Relaxed surfaces of AgSbSn2Se2Te2 (Cmmm)

Miller indices refer to the conventional cell with roughly a = 12.1 Å, b = 8.5 Å, c = 4.3 Å. A slab's termination, or an adsorbate's site, needn't be the most stable one. Unless it was free, the lattice is the bulk crystal's, which may come from another functional.

A (100) slab (3 Ag, 3 Sb, 6 Se, 6 Sn and 6 Te atoms), relaxed in r2SCAN+rVV10 with the first 8 atoms held:
24
Lattice="4.2431 0 0 0 8.3868 0 0 0 30.048" pbc="T T F"
Se 0 4.193 13.394
Sn 2.122 2.097 13.558
Sn 2.122 6.29 13.558
Se 0 0 13.722
Sb 0 0 16.654
Te 2.122 2.243 16.654
Ag 0 4.193 16.654
Te 2.122 6.144 16.654
Se 0 0 7.202
Sn 2.122 2.047 7.405
Sn 2.122 6.34 7.405
Se 0 4.193 7.65
Ag 0 0 9.91
Te 2.122 1.953 10.389
Sb 0 4.193 10.387
Te 2.122 6.434 10.389
Se 0 0 19.596
Sn 2.122 2.036 19.865
Sn 2.122 6.35 19.865
Se 0 4.193 19.985
Ag 0 0 22.451
Sb 0 4.193 22.639
Te 2.122 1.964 22.913
Te 2.122 6.423 22.913

A (100) slab (6 Ag, 6 Sb, 12 Se, 12 Sn and 12 Te atoms), relaxed in r2SCAN+rVV10 with the first 24 atoms held:
48
Lattice="8.3868 0 0 0 8.4862 0 0 0 32.9806" pbc="T T F"
Se 0 0 13.229
Se 0 4.243 13.229
Sn 2.097 2.122 13.394
Sn 6.29 2.122 13.394
Sn 2.097 6.365 13.394
Sn 6.29 6.365 13.394
Se 4.193 0 13.558
Se 4.193 4.243 13.558
Ag 0 0 16.49
Sb 4.193 0 16.49
Te 1.95 2.122 16.49
Te 6.436 2.122 16.49
Ag 0 4.243 16.49
Sb 4.193 4.243 16.49
Te 1.95 6.365 16.49
Te 6.436 6.365 16.49
Se 4.193 0 19.423
Se 4.193 4.243 19.423
Sn 2.097 2.122 19.587
Sn 6.29 2.122 19.587
Sn 2.097 6.365 19.587
Sn 6.29 6.365 19.587
Se 0 0 19.751
Se 0 4.243 19.751
Sn 1.851 6.365 7.322
Sn 6.536 6.365 7.322
Se 0 4.394 7.492
Se 0 8.336 7.492
Te 2.222 2.122 10.201
Te 6.165 2.122 10.201
Sb 0 0.073 10.307
Sb 0 4.17 10.307
Te 2.264 6.365 10.273
Te 6.123 6.365 10.273
Ag 4.193 0.017 10.73
Ag 4.193 4.226 10.73
Ag 4.193 4.26 22.251
Ag 4.193 8.469 22.251
Te 2.264 2.122 22.708
Te 6.123 2.122 22.708
Sb 0 4.316 22.674
Sb 0 8.413 22.674
Te 2.222 6.365 22.779
Te 6.165 6.365 22.779
Se 0 0.151 25.489
Se 0 4.093 25.489
Sn 1.851 2.122 25.659
Sn 6.536 2.122 25.659

A (110) slab (4 Ag, 4 Sb, 8 Se, 8 Sn and 8 Te atoms), relaxed in r2SCAN+rVV10 with the first 12 atoms held:
32
Lattice="7.4796 0 0 0 8.4862 0 0 0 28.2894" pbc="T T F"
Se 2.855 0 12.316
Se 2.855 4.243 12.316
Te 6.649 2.122 12.53
Te 6.649 6.365 12.53
Ag 5.555 0 14.145
Sn 1.815 2.122 14.145
Ag 5.555 4.243 14.145
Sn 1.815 6.365 14.145
Te 4.462 2.122 15.76
Te 4.462 6.365 15.76
Se 0.776 0 15.973
Se 0.776 4.243 15.973
Sn 6.425 6.278 7.43
Ag 3.169 0.059 8.273
Te 1.62 6.276 8.712
Te 1.489 2.162 8.791
Se 5.624 8.341 8.937
Se 5.551 4.27 9.095
Sn 4.298 6.332 10.621
Sb 0.633 0.061 10.662
Sn 4.018 2.239 10.681
Sb 0.397 4.219 10.71
Sb 2.998 4.304 17.628
Sn 7.093 6.482 17.608
Sb 3.234 8.462 17.58
Sn 6.813 2.089 17.669
Se 5.559 0.027 19.194
Se 5.486 4.098 19.352
Te 2.142 6.405 19.498
Te 2.01 2.033 19.578
Ag 0.462 4.302 20.016
Sn 4.686 2.035 20.86

A (401) slab (10 Ag, 10 Sb, 20 Se, 20 Sn and 20 Te atoms), relaxed in r2SCAN+rVV10 with the first 24 atoms held:
80
Lattice="11.3119 0 0 -5.0939 15.5784 0 0 0 26.907" pbc="T T F"
Se 3.132 3.265 12.07
Se 6.241 11.054 12.07
Sb 7.921 1.354 12.203
Ag 9.475 5.248 12.203
Sb -0.282 9.143 12.203
Ag 1.272 13.037 12.203
Se 4.507 7.231 12.335
Se -3.696 15.021 12.335
Sn 3.856 0.718 13.454
Te 10.344 2.801 13.454
Sn 5.411 4.613 13.454
Te 0.478 6.424 13.454
Sn 6.965 8.507 13.454
Te 2.141 10.591 13.454
Sn -2.792 12.402 13.454
Te 3.587 14.213 13.454
Se 6.315 1.994 14.572
Se -1.888 9.784 14.572
Sb 11.104 0.083 14.704
Ag 1.347 3.978 14.704
Sb 2.901 7.872 14.704
Ag 4.456 11.767 14.704
Se 7.69 5.961 14.837
Se -0.513 13.75 14.837
Se 6.348 2.092 7.382
Se -1.94 9.728 7.399
Sb 4.323 11.753 7.619
Te 2.845 0.872 7.848
Te 5.281 9.141 8.221
Te 6.775 13.096 8.18
Te 4.011 5.275 8.309
Sn 1.905 15.216 8.337
Sn 0.292 10.907 8.425
Sn 8.627 3.279 8.454
Sn -1.029 7.251 8.502
Ag 0.432 0.45 8.935
Sb 4.565 2.685 9.313
Sb 7.755 10.365 9.436
Se 9.221 0.797 9.54
Se 1.078 8.579 9.729
Se 3.059 12.318 9.835
Ag -2.09 14.49 9.765
Se -0.114 4.606 9.852
Ag 5.893 6.512 9.875
Te 8.347 7.683 10.722
Sn 2.228 5.757 10.783
Te -1.203 12.005 10.754
Sn 5.46 13.526 10.926
Sn 0.734 2.327 11.036
Te 7.25 3.982 10.988
Sn 3.876 9.751 10.961
Te 0.537 15.454 10.98
Sn 1.818 14.867 15.792
Te 3.584 5.222 15.88
Te 5.234 9.34 15.938
Sn 0.274 11.145 15.964
Sn 8.657 3.605 16.129
Sn -1.246 7.132 16.129
Te 2.517 1.525 16.206
Te 6.911 12.834 16.229
Ag 7.928 10.291 17.011
Se 2.646 12.48 17.049
Ag 4.895 2.765 17.055
Se -0.355 4.657 17.116
Se 1.472 8.397 17.224
Se 9.849 0.733 17.277
Sb 6.258 6.587 17.453
Sb -2.011 14.355 17.581
Ag 7.254 1.197 17.888
Sn 0.65 2.108 18.44
Sn 2.227 6.001 18.409
Te 8.414 8.058 18.548
Sn 3.671 9.549 18.469
Te 6.827 3.945 18.612
Sn 5.451 13.938 18.577
Te -1.134 11.617 18.687
Sb 1.38 12.767 19.347
Te 0.331 15.367 19.32
Se 4.514 7.196 19.468
Se -3.621 15.08 19.563
